Relaxed structures: Pm-3n W(100) on P-1 HfZrO4(001) [baddeleyite (001)]

1 cell of W(100) on 1 of HfZrO4(001), with [001] along [100]; the film is strained by +3.1% and +1.6% in the plane and −1.1% along its normal. The learned potential PET-MAD placed the film on the substrate, for up to three pairs of terminations. DFT then relaxed up to 6 Å on each side of the interface, with the rest of the substrate held and the rest of the film rigid, and the same atoms of each slab alone.

The interface (Hf8O32W20Zr8), relaxed in r2SCAN+rVV10:
68
Lattice="5.1182 0 0 0.0125 5.1936 0 0 0 46.08" pbc="T T F"
O 2.811 3.72 6.587
O 5.106 1.075 6.93
Zr 1.569 5.01 7.483
Hf 3.939 2.479 7.764
O 0.357 3.677 8.246
O 2.361 1.356 8.653
O 2.75 3.999 9.157
O 4.689 1.725 9.694
Hf 1.266 2.856 10.069
Zr 3.507 0.26 10.45
O 0.067 4.308 10.814
O 1.918 1.36 11.409
O 2.393 3.861 11.719
O 4.216 0.894 12.405
Zr 0.838 4.999 12.68
Hf 3.048 2.41 13.108
O 4.775 3.48 13.385
O 1.483 1.296 14.089
O 1.979 3.943 14.305
O 3.805 1.758 15.008
Hf 0.415 2.828 15.286
Zr 2.624 0.239 15.713
O 4.364 4.344 15.989
O 1.045 1.368 16.701
O 1.555 3.859 16.917
O 3.354 0.883 17.629
Zr 5.094 4.988 17.904
Hf 2.185 2.399 18.332
O 3.913 3.469 18.609
O 0.621 1.284 19.313
O 1.117 3.932 19.529
O 2.943 1.747 20.232
Hf 4.67 2.817 20.509
Zr 1.762 0.228 20.937
O 3.502 4.333 21.212
O 0.188 1.363 21.928
O 0.688 3.865 22.176
O 2.519 0.899 22.804
Zr 4.22 4.971 23.151
Hf 1.329 2.374 23.549
O 3.043 3.481 23.854
O 4.902 1.242 24.544
O 0.273 3.888 24.869
O 2.222 1.594 25.312
Hf 3.816 2.728 25.748
Zr 1.011 0.221 26.165
O 2.807 4.399 26.378
O 0.296 2.015 26.985
W 3.014 4.533 28.361
W 1.683 1.954 28.635
W 4.207 1.923 28.67
W 0.434 4.557 29.472
W 2.97 0.643 30.966
W 0.425 1.954 30.966
W 2.991 3.264 30.961
W 0.423 4.549 32.087
W 1.7 1.962 33.417
W 4.263 1.963 33.414
W 2.985 4.56 33.415
W 0.429 4.558 34.643
W 2.979 0.653 35.906
W 0.423 1.964 35.898
W 2.985 3.273 35.909
W 0.43 4.558 37.152
W 1.718 1.963 38.302
W 4.259 1.964 38.303
W 2.993 4.56 38.523
W 0.436 4.553 39.499

The strained slab of Pm-3n W(100) alone (W20), relaxed in r2SCAN+rVV10:
20
Lattice="5.1182 0 0 0.0125 5.1936 0 0 0 24" pbc="T T F"
W 2.966 4.545 6.496
W 1.705 1.948 6.598
W 4.217 1.949 6.597
W 0.406 4.545 7.44
W 2.956 0.632 8.913
W 0.4 1.949 8.915
W 2.963 3.265 8.913
W 0.406 4.545 10.065
W 1.679 1.948 11.37
W 4.242 1.949 11.367
W 2.964 4.545 11.368
W 0.408 4.544 12.596
W 2.958 0.638 13.859
W 0.403 1.949 13.851
W 2.964 3.259 13.862
W 0.41 4.544 15.105
W 1.697 1.948 16.255
W 4.239 1.949 16.256
W 2.972 4.546 16.475
W 0.416 4.539 17.452

The interface (Hf8O32W20Zr8), relaxed in r2SCAN+rVV10:
68
Lattice="5.1182 0 0 0.0125 5.1936 0 0 0 46.08" pbc="T T F"
O 3.239 4.133 6.568
O 0.469 1.612 6.888
Hf 2.005 2.866 7.492
Zr 4.379 0.219 7.696
O 0.769 4.178 8.232
O 2.803 1.336 8.628
O 3.156 3.843 9.15
O 5.11 0.973 9.668
Zr 1.675 5.004 10.061
Hf 3.931 2.415 10.444
O 0.477 3.546 10.808
O 2.356 1.329 11.394
O 2.816 3.974 11.711
O 4.668 1.769 12.382
Hf 1.277 2.839 12.659
Zr 3.487 0.25 13.087
O 0.108 4.355 13.363
O 1.907 1.379 14.075
O 2.418 3.871 14.291
O 4.216 0.894 15.003
Zr 0.838 4.999 15.278
Hf 3.048 2.41 15.706
O 4.775 3.48 15.983
O 1.483 1.296 16.687
O 1.979 3.943 16.903
O 3.805 1.758 17.606
Hf 0.415 2.828 17.883
Zr 2.624 0.239 18.311
O 4.364 4.344 18.587
O 1.045 1.368 19.299
O 1.555 3.859 19.515
O 3.354 0.883 20.227
Zr 5.094 4.988 20.502
Hf 2.185 2.399 20.93
O 3.913 3.469 21.207
O 0.629 1.271 21.913
O 1.111 3.917 22.167
O 2.971 1.719 22.782
Hf 4.65 2.828 23.132
Zr 1.774 0.239 23.531
O 3.492 4.308 23.844
O 0.226 1.4 24.53
O 0.718 3.908 24.882
O 2.661 1.047 25.297
Zr 4.258 5.079 25.773
Hf 1.455 2.391 26.134
O 3.188 3.426 26.385
O 0.695 0.68 27
W 3.382 3.329 28.367
W 2.063 0.717 28.658
W 4.587 0.733 28.683
W 0.808 3.302 29.483
W 0.798 0.711 30.98
W 3.352 2.021 30.977
W 3.369 4.594 30.975
W 0.798 3.309 32.1
W 2.075 0.704 33.43
W 4.638 0.705 33.427
W 3.36 3.301 33.429
W 0.804 3.3 34.656
W 0.798 0.705 35.911
W 3.36 2.015 35.922
W 3.366 4.588 35.919
W 0.805 3.3 37.165
W 2.093 0.704 38.315
W 4.634 0.705 38.316
W 3.368 3.302 38.536
W 0.811 3.295 39.512

The interface (Hf8O32W20Zr8), relaxed in r2SCAN+rVV10:
68
Lattice="5.1182 0 0 0.0125 5.1936 0 0 0 46.08" pbc="T T F"
O 2.811 3.72 6.889
O 5.106 1.075 7.232
Zr 1.569 5.01 7.785
Hf 3.939 2.479 8.067
O 0.357 3.677 8.548
O 2.361 1.356 8.955
O 2.75 3.999 9.46
O 4.689 1.725 9.996
Hf 1.266 2.856 10.371
Zr 3.507 0.26 10.752
O 0.067 4.308 11.116
O 1.918 1.36 11.712
O 2.393 3.861 12.021
O 4.216 0.894 12.707
Zr 0.838 4.999 12.983
Hf 3.048 2.41 13.411
O 4.775 3.48 13.688
O 1.483 1.296 14.391
O 1.979 3.943 14.607
O 3.805 1.758 15.311
Hf 0.415 2.828 15.588
Zr 2.624 0.239 16.016
O 4.364 4.344 16.291
O 1.045 1.368 17.003
O 1.555 3.859 17.219
O 3.354 0.883 17.931
Zr 5.094 4.988 18.206
Hf 2.185 2.399 18.634
O 3.913 3.469 18.912
O 0.621 1.284 19.615
O 1.117 3.932 19.831
O 2.943 1.747 20.535
Hf 4.67 2.817 20.812
Zr 1.762 0.228 21.24
O 3.502 4.333 21.515
O 0.188 1.351 22.221
O 0.703 3.849 22.433
O 2.449 0.769 23.22
Zr 4.23 4.954 23.449
Hf 1.362 2.401 23.813
O 3.191 3.29 23.976
O 4.94 1.248 24.836
O 0.345 3.898 25.068
O 2.073 1.915 25.775
Hf 3.872 2.751 25.984
O 3.005 4.648 26.202
Zr 1.093 0.2 26.332
O 4.803 1.446 27.498
W 3.649 4.882 28.125
W 3.641 2.418 29.118
W 1.084 1.23 29.305
W 1.089 3.847 29.316
W 3.612 5.038 30.561
W 2.331 2.443 31.733
W 4.869 2.451 31.718
W 1.044 5.048 31.745
W 3.596 5.042 33.038
W 1.029 1.15 34.232
W 3.593 2.448 34.232
W 1.036 3.748 34.23
W 3.599 5.044 35.534
W 2.326 2.446 36.666
W 4.865 2.446 36.667
W 1.043 5.045 36.674
W 3.605 5.039 38.163
W 1.038 1.138 38.963
W 1.045 3.751 38.964
W 3.601 2.453 39.051

The strained slab of Pm-3n W(100) alone (W20), relaxed in r2SCAN+rVV10:
20
Lattice="5.1182 0 0 0.0125 5.1936 0 0 0 24" pbc="T T F"
W 4.005 5.086 6.545
W 3.999 2.489 7.556
W 1.437 1.19 7.71
W 1.444 3.785 7.71
W 4.006 5.086 8.897
W 0.155 2.488 10.108
W 2.726 2.49 10.107
W 1.447 5.086 10.158
W 4.006 5.086 11.436
W 1.437 1.191 12.62
W 4.001 2.489 12.62
W 1.444 3.789 12.618
W 4.006 5.084 13.922
W 0.155 2.486 15.055
W 2.734 2.487 15.053
W 1.451 5.085 15.062
W 4.013 5.079 16.551
W 1.446 1.178 17.351
W 4.009 2.493 17.438
W 1.453 3.792 17.352
